Relaxed point defects in Nb2N4Be3 (P63/mmc)

Each is one defect in a periodic cell, named by the atoms that it adds and removes. Nearby atoms may have rearranged, and its site needn't be the most stable one. Unless it was free, the lattice is the bulk crystal's, which may come from another functional.

One interstitial N atom (Be36N49Nb24, charge +1), loosely relaxed in r2SCAN:
109
Lattice="8.8408 5.1042 0 0 10.2084 0 0 0 10.2628" pbc="T T T"
Be 1.368 6.05 0.544
Be 7.469 11.154 0.545
Be 1.566 0.978 0.596
Be 2.947 3.328 0.566
Be 4.508 6.027 0.558
Be 7.271 6.082 0.594
Be 5.89 8.432 0.57
Be 4.328 11.133 0.558
Be 0 8.557 0.861
N 1.52 4.312 1.118
N 4.369 4.31 1.123
N 2.94 6.772 1.12
N 8.839 6.766 1.13
N 4.467 9.415 1.125
N 7.316 9.416 1.122
N 5.896 11.877 1.123
N 2.951 1.736 1.168
N 5.884 6.839 1.168
N 8.838 11.971 1.151
N 7.343 4.368 1.257
N 1.496 9.471 1.26
Nb -0.001 0.058 2.628
Nb 1.435 2.608 2.585
Nb 4.454 2.603 2.573
Nb 0.003 5.089 2.56
Nb 2.94 5.127 2.566
Nb 5.879 5.102 2.606
Nb 1.531 7.698 2.594
Nb 4.386 7.706 2.574
Nb 7.406 7.707 2.583
Nb 2.968 10.211 2.605
Nb 5.898 10.231 2.565
Nb 7.309 12.804 2.594
N 2.948 1.729 4.002
N 1.522 4.294 4.008
N 4.354 4.301 4.021
N 7.403 4.32 4.02
N 0 6.815 3.973
N 2.955 6.757 4.007
N 5.891 6.832 4.002
N 1.442 9.422 4.018
N 4.486 9.406 4.019
N 7.32 9.398 4.004
N 5.887 11.862 4.006
N 0.001 1.676 4.051
Be 0.002 8.42 4.548
Be 1.572 0.934 4.602
Be 2.954 3.316 4.581
Be 1.381 5.998 4.568
Be 4.522 6.009 4.577
Be 7.267 6.038 4.605
Be 5.886 8.422 4.577
Be 4.315 11.116 4.579
Be 7.457 11.103 4.565
Be 0.001 1.811 5.713
Be 1.376 4.189 5.68
Be 4.51 4.208 5.688
Be 7.274 4.2 5.668
Be 2.998 6.906 5.655
Be 1.569 9.308 5.666
Be 4.333 9.314 5.688
Be 7.465 9.296 5.678
Be 5.845 12.011 5.654
N 1.54 5.868 6.226
N 0.001 8.559 6.17
N 7.301 10.977 6.225
N -0.001 3.383 6.304
N 5.871 3.404 6.26
N 2.944 3.452 6.273
N 4.38 5.921 6.26
N 7.422 5.924 6.302
N 2.972 8.511 6.264
N 5.895 8.559 6.267
N 1.419 11.024 6.298
N 4.462 11.026 6.26
Nb 1.503 7.548 7.555
Nb 7.345 12.661 7.56
Nb 1.526 2.522 7.713
Nb 4.383 2.533 7.701
Nb 2.966 5.086 7.694
Nb 5.895 5.138 7.706
Nb 4.46 7.633 7.701
Nb 7.31 7.63 7.712
Nb 0 10.146 7.729
Nb 2.948 10.246 7.707
Nb 5.882 10.191 7.696
Nb 8.838 10.216 7.678
N 0.007 8.165 8.652
N 1.477 0.87 9.144
N 2.954 3.467 9.137
N 1.536 5.919 9.116
N 4.371 5.927 9.132
N 7.363 5.975 9.138
N 2.913 8.516 9.111
N 8.839 8.509 9.112
N 5.885 8.569 9.144
N 4.47 11.032 9.133
N 7.301 11.025 9.118
N 5.929 13.62 9.115
N 0.001 9.038 9.623
Be 0 1.837 9.72
Be 1.377 4.221 9.71
Be 4.517 4.204 9.713
Be 2.928 6.924 9.699
Be 4.322 9.308 9.714
Be 7.458 9.323 9.712
Be 5.908 12.027 9.7
Be 7.181 4.256 9.877
Be 1.663 9.365 9.88

One interstitial N atom (Be36N49Nb24, charge +3), loosely relaxed in r2SCAN:
109
Lattice="8.8408 5.1042 0 0 10.2084 0 0 0 10.2628" pbc="T T T"
Be 0.07 7.855 0.169
Be 7.188 6.299 0.444
Be 1.644 1.181 0.451
Be 2.981 3.342 0.569
Be 1.439 5.93 0.592
Be 4.5 6.021 0.557
Be 5.859 8.449 0.57
Be 7.407 11.044 0.588
Be 4.338 11.126 0.554
N 8.804 14.944 0.722
N 1.554 4.281 1.149
N 4.4 4.301 1.145
N 1.258 9.224 1.084
N 4.436 9.406 1.141
N 7.29 9.387 1.149
N 7.529 14.345 1.127
N 2.971 1.733 1.175
N 2.937 6.754 1.151
N 5.862 6.842 1.176
N 8.839 6.934 1.152
N 8.839 11.792 1.189
N 5.901 11.854 1.15
Nb 1.433 2.6 2.586
Nb 4.469 2.579 2.577
Nb 0.001 5.04 2.594
Nb 2.969 5.111 2.585
Nb 5.89 5.082 2.578
Nb 1.483 7.642 2.595
Nb 4.361 7.696 2.576
Nb 7.394 7.703 2.585
Nb 2.944 10.185 2.576
Nb 5.872 10.209 2.583
Nb 7.347 12.752 2.597
Nb 8.833 5.123 2.695
N 2.954 1.707 3.972
N 1.541 4.281 4.011
N 4.389 4.289 4.003
N 7.405 4.292 4.027
N 2.948 6.747 4.007
N 5.884 6.814 3.974
N 8.838 6.783 4.017
N 1.434 9.395 4.02
N 4.448 9.396 4.003
N 7.304 9.388 4.012
N 5.89 11.85 4.007
N 8.838 11.895 3.993
Be 1.613 0.938 4.626
Be 2.953 3.298 4.594
Be 1.386 5.997 4.598
Be 4.516 6.013 4.592
Be 7.224 6.043 4.629
Be 5.885 8.404 4.593
Be 4.325 11.116 4.592
Be 7.452 11.098 4.596
Be 8.837 13.467 4.615
Be 0 1.819 5.705
Be 1.39 4.205 5.702
Be 4.517 4.201 5.697
Be 7.272 4.207 5.701
Be 2.959 6.909 5.695
Be 1.57 9.31 5.696
Be 4.327 9.308 5.698
Be 7.456 9.308 5.7
Be 5.884 12.017 5.694
N 0 8.567 6.249
N 1.424 0.835 6.26
N 0.003 3.409 6.292
N 5.892 3.406 6.288
N 2.955 3.466 6.26
N 1.531 5.918 6.26
N 4.371 5.929 6.259
N 7.415 5.941 6.264
N 2.951 8.51 6.287
N 5.888 8.571 6.258
N 4.471 11.034 6.26
N 7.312 11.023 6.258
Nb 0.002 0.008 7.673
Nb 1.519 2.544 7.696
Nb 4.387 2.537 7.708
Nb 2.953 5.111 7.707
Nb 5.885 5.161 7.693
Nb 1.448 7.626 7.666
Nb 4.459 7.641 7.705
Nb 7.324 7.65 7.696
Nb 5.894 10.216 7.706
Nb 2.951 10.266 7.69
Nb 8.84 10.255 7.704
Nb 7.395 12.728 7.668
N 0.001 8.505 9.007
N 1.425 0.832 9.141
N 0.003 3.407 9.11
N 5.914 3.419 9.114
N 4.37 5.935 9.15
N 7.411 5.937 9.137
N 2.935 8.522 9.109
N 4.472 11.041 9.146
N 2.957 3.473 9.155
N 1.525 5.933 9.16
N 5.888 8.577 9.155
N 7.318 11.035 9.158
Be 0.001 1.801 9.648
Be 1.57 9.352 9.644
Be 1.389 4.193 9.706
Be 4.531 4.217 9.703
Be 7.287 4.24 9.66
Be 2.935 6.923 9.707
Be 4.315 9.324 9.699
Be 7.455 9.299 9.708
Be 5.911 12.029 9.709

One interstitial N atom (Be36N49Nb24, charge -1), loosely relaxed in r2SCAN:
109
Lattice="8.8408 5.1042 0 0 10.2084 0 0 0 10.2628" pbc="T T T"
Be 7.042 6.037 0.43
Be 1.775 11.17 0.431
Be 2.969 3.302 0.575
Be 1.373 5.996 0.566
Be 4.431 5.992 0.576
Be 0.009 8.413 0.578
Be 5.856 8.416 0.57
Be 4.395 11.113 0.578
Be 7.456 11.115 0.565
N 8.163 7.079 0.818
N 1.53 4.265 1.134
N 4.369 4.287 1.125
N 7.436 4.311 1.116
N 2.921 6.731 1.125
N 1.47 9.315 1.141
N 4.475 9.396 1.129
N 7.275 9.447 1.147
N 5.911 11.865 1.128
N 0.545 1.491 1.245
N 5.751 6.82 1.17
N 3.064 11.923 1.171
N 8.838 11.904 1.161
Nb 1.52 2.586 2.641
Nb 0.002 5.048 2.574
Nb 2.949 5.104 2.584
Nb 5.895 5.068 2.568
Nb 1.513 7.654 2.577
Nb 4.359 7.674 2.589
Nb 7.33 7.696 2.574
Nb 0.065 10.189 2.583
Nb 2.971 10.158 2.58
Nb 5.895 10.227 2.589
Nb 4.489 12.792 2.589
Nb 7.339 12.79 2.572
N 0.01 1.643 4.01
N 1.537 4.303 4.04
N 4.379 4.289 4.033
N 2.943 6.742 4.027
N 0.002 6.798 3.988
N 5.874 6.799 4.005
N 1.441 9.361 4.025
N 4.478 9.388 4.032
N 7.317 9.411 4.034
N 2.981 11.906 4.02
N 5.907 11.857 4.029
N 7.431 14.483 4.01
Be 2.972 3.304 4.599
Be 1.382 6 4.585
Be 4.512 5.998 4.584
Be 7.29 6.005 4.555
Be 0.001 8.39 4.579
Be 5.887 8.403 4.587
Be 1.579 11.097 4.58
Be 4.34 11.108 4.593
Be 7.462 11.111 4.58
Be 0.005 1.809 5.668
Be 1.387 4.201 5.695
Be 4.516 4.197 5.696
Be 2.948 6.902 5.696
Be 1.574 9.284 5.688
Be 4.333 9.3 5.699
Be 7.464 9.312 5.686
Be 5.901 12.009 5.698
Be 7.27 14.402 5.673
N 7.414 5.915 6.235
N 0.003 3.4 6.274
N 2.95 3.458 6.265
N 1.525 5.929 6.265
N 4.357 5.921 6.261
N 2.954 8.497 6.294
N 0.004 8.553 6.251
N 5.887 8.566 6.26
N 1.427 11.017 6.25
N 4.48 11.023 6.267
N 7.317 11.031 6.263
N 5.891 13.599 6.284
Nb 1.514 2.525 7.686
Nb 0.001 5.148 7.691
Nb 2.944 5.096 7.704
Nb 5.877 5.128 7.671
Nb 1.437 7.629 7.701
Nb 4.459 7.623 7.704
Nb 7.319 7.632 7.664
Nb 2.95 10.24 7.694
Nb 5.902 10.202 7.706
Nb 4.38 12.731 7.704
Nb 7.409 12.731 7.697
Nb 8.835 15.296 7.676
N 0.011 3.433 9.047
N 7.348 5.871 9.033
N 2.944 3.452 9.147
N 1.52 5.916 9.147
N 4.359 5.912 9.144
N 2.95 8.499 9.112
N 0.004 8.565 9.145
N 5.905 8.554 9.148
N 1.438 11.006 9.093
N 4.482 11.021 9.148
N 7.321 11.028 9.144
N 5.898 13.606 9.108
Be 8.728 6.935 9.621
Be 1.384 4.182 9.716
Be 4.522 4.201 9.711
Be 2.929 6.909 9.71
Be 1.557 9.282 9.722
Be 4.318 9.313 9.713
Be 7.474 9.272 9.738
Be 5.911 12.018 9.707
Be 7.296 14.392 9.703

One interstitial N atom (Be36N49Nb24, charge -3), loosely relaxed in r2SCAN:
109
Lattice="8.8408 5.1042 0 0 10.2084 0 0 0 10.2628" pbc="T T T"
Be 2.812 2.837 0.341
Be 3.864 11.227 0.34
Be 1.239 0.715 0.535
N 4.311 2.493 0.49
Be 4.595 6.058 0.5
Be 7.545 11.161 0.496
Be 1.439 5.995 0.563
Be 7.257 6.031 0.563
Be 0.01 8.377 0.565
Be 5.91 8.46 0.565
N 2.469 1.426 1.08
N 1.539 4.288 1.112
N 7.433 4.293 1.14
N 8.738 6.731 1.104
N 2.963 6.776 1.115
N 1.358 9.307 1.106
N 4.486 9.401 1.109
N 7.351 9.388 1.117
N 0.076 6.801 1.169
N 5.924 6.876 1.168
N 4.57 4.601 1.27
N 6.27 11.864 1.268
Nb 1.436 2.558 2.53
Nb 2.994 5.124 2.546
Nb 2.935 10.17 2.53
Nb 5.936 10.235 2.547
Nb 4.621 12.87 2.493
Nb 0.041 5.058 2.568
Nb 5.956 5.149 2.635
Nb 8.833 5.101 2.604
Nb 1.539 7.677 2.582
Nb 4.399 7.715 2.567
Nb 7.42 7.701 2.582
Nb 7.438 12.789 2.638
N 2.997 11.937 3.912
N 0.01 1.654 4.023
N 1.559 4.284 3.994
N 4.398 4.323 4.025
N 2.968 6.75 4.018
N 0.054 6.801 4.018
N 5.916 6.852 4.016
N 1.438 9.387 4.025
N 4.493 9.414 3.996
N 7.332 9.399 4.018
N 5.945 11.849 4.028
N 7.455 14.51 4.07
Be 2.984 3.308 4.524
Be 1.594 11.127 4.542
Be 4.358 11.136 4.525
Be 1.424 5.993 4.564
Be 4.516 6.029 4.577
Be 7.295 6.026 4.604
Be 0.027 8.41 4.602
Be 5.899 8.444 4.564
Be 7.479 11.104 4.578
Be 0.014 1.801 5.68
Be 1.406 4.185 5.662
Be 4.519 4.206 5.687
Be 2.949 6.91 5.687
Be 1.568 9.318 5.68
Be 4.328 9.332 5.664
Be 7.46 9.304 5.686
Be 5.903 12.015 5.689
Be 7.272 14.405 5.714
N 1.407 0.813 6.22
N 2.949 3.456 6.228
N 1.544 5.919 6.241
N 5.897 8.587 6.241
N 4.466 11.034 6.229
N -0.001 3.397 6.257
N 4.371 5.935 6.258
N 7.402 5.928 6.265
N 2.943 8.507 6.257
N 7.327 11.025 6.258
N 5.892 13.609 6.302
N 8.834 13.656 6.264
Nb 1.48 2.519 7.656
Nb 4.375 2.526 7.686
Nb 0.009 5.13 7.676
Nb 2.952 5.102 7.695
Nb 5.865 5.149 7.722
Nb 1.435 7.624 7.682
Nb 7.319 7.642 7.682
Nb 4.451 7.65 7.675
Nb 2.919 10.228 7.656
Nb 5.894 10.215 7.695
Nb 7.392 12.715 7.722
Nb 8.815 15.296 7.678
N 2.827 3.438 9.031
N 4.389 10.936 9.03
N 5.949 3.434 9.098
N 1.535 5.922 9.133
N 7.396 5.928 9.136
N 4.36 6.014 9.098
N 2.942 8.506 9.09
N 8.84 8.501 9.091
N 5.899 8.577 9.135
N 1.343 10.983 9.094
N 7.39 10.975 9.096
N 8.832 13.65 9.138
Be 1.405 4.209 9.701
Be 7.309 4.22 9.715
Be 2.977 6.91 9.695
Be 8.789 6.937 9.684
Be 1.562 9.245 9.685
Be 4.349 9.322 9.699
Be 7.473 9.331 9.696
Be 4.628 3.869 10.075
Be 5.666 12.297 10.086

One interstitial N atom (Be36N49Nb24, charge -2, atomic moments summing to 0.8 μB), loosely relaxed in r2SCAN:
109
Lattice="8.8408 5.1042 0 0 10.2084 0 0 0 10.2628" pbc="T T T"
Be 2.832 2.865 0.355
Be 3.902 11.211 0.36
Be 4.591 6.058 0.497
Be 7.547 11.154 0.497
N 4.36 12.712 0.485
Be 1.271 0.735 0.554
Be 1.438 6 0.561
Be 7.259 6.029 0.561
Be 0.008 8.38 0.564
Be 5.911 8.457 0.563
N 2.516 1.452 1.119
N 1.544 4.281 1.117
N 7.425 4.289 1.14
N 8.75 6.731 1.114
N 2.961 6.779 1.117
N 1.364 9.319 1.119
N 4.481 9.411 1.11
N 7.35 9.387 1.119
N 0.071 6.801 1.169
N 5.921 6.872 1.169
N 4.545 4.588 1.265
N 6.252 11.85 1.271
Nb 1.412 2.554 2.538
Nb 2.99 5.133 2.543
Nb 2.924 10.154 2.54
Nb 5.937 10.231 2.544
Nb 4.564 12.84 2.488
Nb 0.038 5.06 2.565
Nb 5.938 5.144 2.622
Nb 8.824 5.099 2.601
Nb 1.532 7.674 2.579
Nb 4.398 7.711 2.564
Nb 7.412 7.695 2.579
Nb 7.426 12.781 2.624
N 2.986 1.725 3.906
N 0.004 1.656 4.021
N 1.556 4.276 3.992
N 4.394 4.313 4.01
N 0.046 6.8 4.012
N 2.964 6.751 4.016
N 5.911 6.849 4.01
N 1.437 9.384 4.019
N 4.483 9.416 3.996
N 7.329 9.397 4.016
N 5.935 11.856 4.009
N 7.444 4.298 4.063
Be 1.579 0.913 4.548
Be 2.971 3.306 4.536
Be 4.347 11.127 4.536
Be 1.418 5.996 4.568
Be 4.515 6.036 4.579
Be 7.287 6.025 4.603
Be 0.02 8.407 4.601
Be 5.897 8.439 4.567
Be 7.485 11.1 4.581
Be 0.009 1.802 5.686
Be 1.402 4.188 5.669
Be 4.521 4.206 5.682
Be 7.274 4.2 5.713
Be 2.947 6.909 5.69
Be 1.566 9.314 5.684
Be 4.328 9.328 5.671
Be 7.457 9.302 5.688
Be 5.903 12.019 5.683
N 1.41 0.816 6.222
N 2.948 3.457 6.229
N 1.541 5.919 6.241
N 5.895 8.583 6.242
N 4.466 11.035 6.228
N -0.001 3.398 6.261
N 5.894 3.402 6.296
N 4.373 5.932 6.253
N 7.404 5.931 6.264
N 2.943 8.507 6.261
N 7.323 11.029 6.252
N 8.838 13.658 6.261
Nb 1.487 2.527 7.663
Nb 4.378 2.529 7.678
Nb 0.009 5.136 7.68
Nb 2.955 5.103 7.696
Nb 5.87 5.153 7.716
Nb 1.431 7.626 7.686
Nb 4.453 7.646 7.678
Nb 7.322 7.64 7.687
Nb 2.928 10.23 7.662
Nb 5.895 10.212 7.695
Nb 7.401 12.718 7.715
Nb 8.824 15.301 7.683
N 2.844 3.441 9.043
N 4.397 10.947 9.037
N 1.362 0.786 9.113
N 0.001 3.399 9.095
N 1.536 5.923 9.136
N 7.403 5.93 9.139
N 4.364 6.007 9.1
N 2.944 8.507 9.094
N 5.899 8.576 9.137
N 7.381 10.985 9.101
N 5.958 13.646 9.076
N 8.837 13.656 9.142
Be 1.407 4.209 9.702
Be 7.311 4.221 9.71
Be 2.975 6.91 9.693
Be 8.799 6.934 9.686
Be 1.565 9.256 9.688
Be 4.35 9.319 9.696
Be 7.47 9.328 9.694
Be 4.628 3.886 10.034
Be 5.693 12.265 10.031

Be in place of one Nb atom (Be37N48Nb23, charge +1), loosely relaxed in r2SCAN:
108
Lattice="8.8408 5.1042 0 0 10.2084 0 0 0 10.2628" pbc="T T T"
Be 2.934 3.293 0.547
Be 0.001 8.422 0.544
Be 5.909 8.398 0.547
Be 1.562 0.929 0.562
Be 1.326 6.036 0.57
Be 4.515 6.014 0.557
Be 7.275 6.036 0.561
Be 4.327 11.119 0.557
Be 7.516 11.142 0.57
N 1.512 4.307 1.1
N 4.355 4.289 1.138
N 7.413 4.306 1.141
N 8.838 6.756 1.125
N 1.424 9.411 1.139
N 4.482 9.397 1.142
N 7.327 9.409 1.101
N 2.95 1.715 1.168
N 2.893 6.746 1.164
N 5.886 6.821 1.169
N 0 6.86 1.19
N 5.943 11.849 1.161
Be 8.839 9.463 1.678
Nb 1.421 2.602 2.597
Nb 2.956 5.073 2.591
Nb 5.885 5.092 2.571
Nb 8.837 5.129 2.573
Nb 1.478 7.745 2.579
Nb 4.357 7.675 2.569
Nb 7.422 7.704 2.597
Nb 2.951 10.196 2.572
Nb 5.884 10.178 2.591
Nb 4.478 12.777 2.57
Nb 7.365 12.847 2.583
N 2.963 1.711 3.986
N 1.602 4.282 4.025
N 4.391 4.284 3.998
N 7.414 4.308 4.006
N 2.913 6.744 3.974
N 5.876 6.816 3.986
N 8.837 6.768 4.019
N 1.425 9.415 4.01
N 4.448 9.395 3.995
N 7.24 9.383 4.027
N 5.93 11.85 3.974
N 8.839 11.984 3.954
Be 1.262 5.932 4.516
Be 7.582 11.032 4.515
Be 1.575 0.923 4.59
Be 2.95 3.306 4.595
Be 4.513 6.024 4.594
Be 7.262 6.03 4.591
Be 0.002 8.414 4.608
Be 5.893 8.413 4.591
Be 4.326 11.126 4.595
Be 0 1.82 5.698
Be 1.392 4.199 5.68
Be 4.52 4.202 5.696
Be 7.275 4.219 5.703
Be 2.878 6.898 5.662
Be 1.569 9.324 5.701
Be 4.323 9.306 5.698
Be 7.451 9.302 5.678
Be 5.965 12.003 5.661
N 1.507 5.931 6.243
N 7.334 11.034 6.243
N 1.425 0.832 6.26
N 0.001 3.408 6.29
N 2.965 3.461 6.271
N 4.358 5.926 6.253
N 7.413 5.935 6.263
N 2.942 8.506 6.282
N 0.001 8.589 6.268
N 5.875 8.566 6.271
N 4.483 11.032 6.255
N 5.903 13.61 6.282
Nb 0.001 0.02 7.706
Nb 1.515 2.537 7.698
Nb 2.945 5.111 7.694
Nb 5.891 5.153 7.703
Nb 1.435 7.645 7.699
Nb 4.445 7.635 7.698
Nb 7.327 7.646 7.699
Nb 5.901 10.215 7.694
Nb 2.947 10.258 7.703
Nb 8.839 10.257 7.689
Nb 4.398 12.743 7.698
Nb 7.407 12.747 7.699
N 1.426 0.832 9.148
N 0.002 3.416 9.107
N 5.896 3.406 9.122
N 2.953 3.467 9.138
N 1.514 5.939 9.142
N 7.412 5.938 9.146
N 2.947 8.51 9.122
N 0.001 8.585 9.143
N 5.887 8.572 9.14
N 7.326 11.043 9.143
N 4.356 5.932 9.154
N 4.483 11.037 9.151
Be -0.001 1.82 9.703
Be 1.408 4.228 9.668
Be 4.507 4.204 9.705
Be 7.269 4.219 9.708
Be 2.921 6.907 9.719
Be 1.571 9.323 9.706
Be 4.335 9.309 9.705
Be 7.433 9.333 9.67
Be 5.919 12.014 9.721

Be in place of one Nb atom (Be37N48Nb23, charge +3), loosely relaxed in r2SCAN:
108
Lattice="8.8408 5.1042 0 0 10.2084 0 0 0 10.2628" pbc="T T T"
Be 1.608 0.928 0.506
Be 7.226 6.037 0.505
Be 0.001 8.351 0.505
Be 2.938 3.294 0.56
Be 1.373 6.017 0.557
Be 4.518 6.008 0.558
Be 5.897 8.396 0.558
Be 4.317 11.115 0.557
Be 7.457 11.122 0.56
N 2.916 1.688 1.2
N 1.511 4.28 1.157
N 4.37 4.284 1.155
N 7.465 4.312 1.153
N 8.839 6.69 1.153
N 2.941 6.758 1.155
N 5.914 6.794 1.195
N 1.365 9.42 1.151
N 4.458 9.387 1.156
N 7.315 9.386 1.155
N 5.89 11.864 1.157
N 8.837 11.943 1.198
Be 8.838 5.106 1.689
Nb 1.387 2.606 2.59
Nb 4.422 2.558 2.577
Nb 5.88 5.015 2.595
Nb 2.941 5.108 2.581
Nb 1.556 7.696 2.594
Nb 4.405 7.664 2.578
Nb 7.437 7.713 2.595
Nb 2.953 10.117 2.595
Nb 5.888 10.211 2.581
Nb 8.836 10.204 2.577
Nb 7.278 12.808 2.59
N 2.898 1.677 3.956
N 1.516 4.288 3.997
N 4.365 4.281 3.996
N 7.387 4.271 3.974
N 2.95 6.752 3.997
N 5.933 6.783 3.963
N 8.836 6.78 3.974
N 1.449 9.372 3.976
N 4.468 9.381 3.997
N 7.316 9.392 3.997
N 5.885 11.855 3.997
N 8.837 11.964 3.957
Be 1.453 0.844 4.526
Be 7.379 5.949 4.527
Be 8.837 13.632 4.526
Be 2.925 3.264 4.604
Be 1.353 6.042 4.607
Be 4.547 6.014 4.604
Be 5.906 8.367 4.604
Be 4.285 11.119 4.607
Be 7.476 11.148 4.604
Be 1.379 4.216 5.704
Be 4.499 4.195 5.704
Be 7.258 4.194 5.686
Be 2.954 6.907 5.706
Be 8.838 6.93 5.686
Be 1.577 9.298 5.683
Be 4.337 9.301 5.706
Be 7.457 9.319 5.705
Be 5.879 12.011 5.705
N 1.411 0.821 6.241
N 7.421 5.924 6.245
N 8.836 13.68 6.241
N 0 3.414 6.291
N 5.884 3.397 6.29
N 2.945 3.465 6.257
N 1.522 5.928 6.258
N 4.365 5.926 6.258
N 2.954 8.503 6.29
N 5.891 8.569 6.258
N 4.468 11.031 6.259
N 7.313 11.029 6.258
Nb 1.508 2.531 7.694
Nb 4.378 2.536 7.707
Nb 2.943 5.106 7.708
Nb 5.892 5.142 7.694
Nb 8.839 5.104 7.684
Nb 1.434 7.645 7.693
Nb 4.462 7.633 7.706
Nb 7.333 7.639 7.694
Nb 2.937 10.249 7.693
Nb 5.891 10.209 7.708
Nb 8.835 10.253 7.708
Nb 7.404 12.743 7.694
N 1.422 0.824 9.128
N 5.896 3.406 9.119
N 7.412 5.929 9.127
N 2.942 8.511 9.118
N 8.84 8.503 9.119
N 8.839 13.669 9.128
N 2.942 3.463 9.158
N 1.521 5.928 9.156
N 4.367 5.926 9.158
N 5.892 8.568 9.158
N 4.468 11.032 9.156
N 7.313 11.033 9.157
Be 1.378 4.201 9.704
Be 4.511 4.202 9.705
Be 7.28 4.206 9.699
Be 2.943 6.913 9.704
Be 8.838 6.905 9.7
Be 1.556 9.31 9.698
Be 4.326 9.307 9.704
Be 7.457 9.305 9.705
Be 5.892 12.02 9.704

Be in place of one Nb atom (Be37N48Nb23, charge -1, atomic moments summing to 1.7 μB), loosely relaxed in r2SCAN:
108
Lattice="8.8408 5.1042 0 0 10.2084 0 0 0 10.2628" pbc="T T T"
Be 1.572 0.913 0.541
Be 2.936 3.322 0.533
Be 4.51 6.025 0.536
Be 7.268 6.019 0.54
Be 0.001 8.394 0.521
Be 5.906 8.426 0.534
Be 4.331 11.129 0.534
Be 1.252 5.9 0.629
Be 7.592 11.003 0.63
N -0.001 1.658 1.1
N 2.955 1.713 1.126
N 1.598 4.267 1.072
N 4.384 4.293 1.113
N 7.418 4.305 1.103
N 2.954 6.75 1.133
N 5.884 6.816 1.128
N 0 6.868 1.135
N 1.422 9.408 1.104
N 4.456 9.399 1.114
N 7.245 9.368 1.074
N 5.886 11.856 1.133
Nb 1.419 2.603 2.529
Nb 2.944 5.103 2.537
Nb 1.49 7.693 2.541
Nb 7.427 7.703 2.53
Nb 5.901 10.205 2.538
Nb 7.35 12.796 2.54
Nb 4.455 2.584 2.552
Nb 5.895 5.077 2.553
Nb 8.839 5.117 2.55
Nb 4.382 7.689 2.552
Nb 2.948 10.183 2.553
Be 0.002 4.376 3.461
N 0.001 1.643 4.004
N 2.944 1.715 3.967
N 1.502 4.305 4.041
N 4.354 4.294 3.997
N 7.419 4.298 3.995
N 2.932 6.745 3.983
N 0 6.843 3.965
N 5.896 6.82 3.964
N 1.424 9.402 3.996
N 4.49 9.398 3.997
N 7.343 9.407 4.038
N 5.91 11.852 3.985
Be 1.331 6.026 4.545
Be 7.512 11.129 4.543
Be 1.559 0.918 4.555
Be 2.926 3.307 4.566
Be 4.51 6.016 4.559
Be 7.281 6.024 4.556
Be 0.001 8.401 4.57
Be 5.914 8.409 4.566
Be 4.331 11.121 4.561
Be 0.001 1.814 5.678
Be 1.407 4.226 5.718
Be 4.511 4.202 5.672
Be 7.275 4.211 5.671
Be 2.93 6.909 5.664
Be 1.568 9.314 5.67
Be 4.333 9.307 5.674
Be 7.438 9.33 5.716
Be 5.913 12.013 5.664
N 1.423 0.829 6.239
N 2.954 3.467 6.249
N 1.521 5.937 6.247
N 4.365 5.931 6.237
N 7.415 5.935 6.24
N 0 8.581 6.248
N 5.887 8.571 6.249
N 4.476 11.033 6.239
N 7.32 11.039 6.246
N 0.001 3.41 6.281
N 5.898 3.405 6.267
N 2.946 8.509 6.266
Nb 0.002 0.014 7.682
Nb 1.516 2.532 7.686
Nb 2.953 5.114 7.692
Nb 5.889 5.148 7.683
Nb 1.44 7.642 7.688
Nb 4.441 7.631 7.688
Nb 7.326 7.641 7.687
Nb 5.893 10.218 7.692
Nb 2.947 10.251 7.684
Nb 8.836 10.256 7.698
Nb 4.402 12.739 7.688
Nb 7.404 12.742 7.688
N 1.423 0.828 9.126
N 0.002 3.401 9.094
N 2.974 3.455 9.107
N 1.514 5.925 9.142
N 4.367 5.923 9.129
N 7.416 5.934 9.124
N 2.938 8.503 9.105
N 0.001 8.585 9.114
N 5.869 8.559 9.108
N 4.475 11.026 9.127
N 7.327 11.027 9.144
N 5.907 13.608 9.105
Be 0.001 1.816 9.694
Be 1.391 4.196 9.705
Be 4.525 4.199 9.699
Be 7.278 4.213 9.693
Be 2.878 6.897 9.731
Be 1.564 9.316 9.693
Be 4.318 9.304 9.698
Be 7.451 9.299 9.706
Be 5.965 12.002 9.731
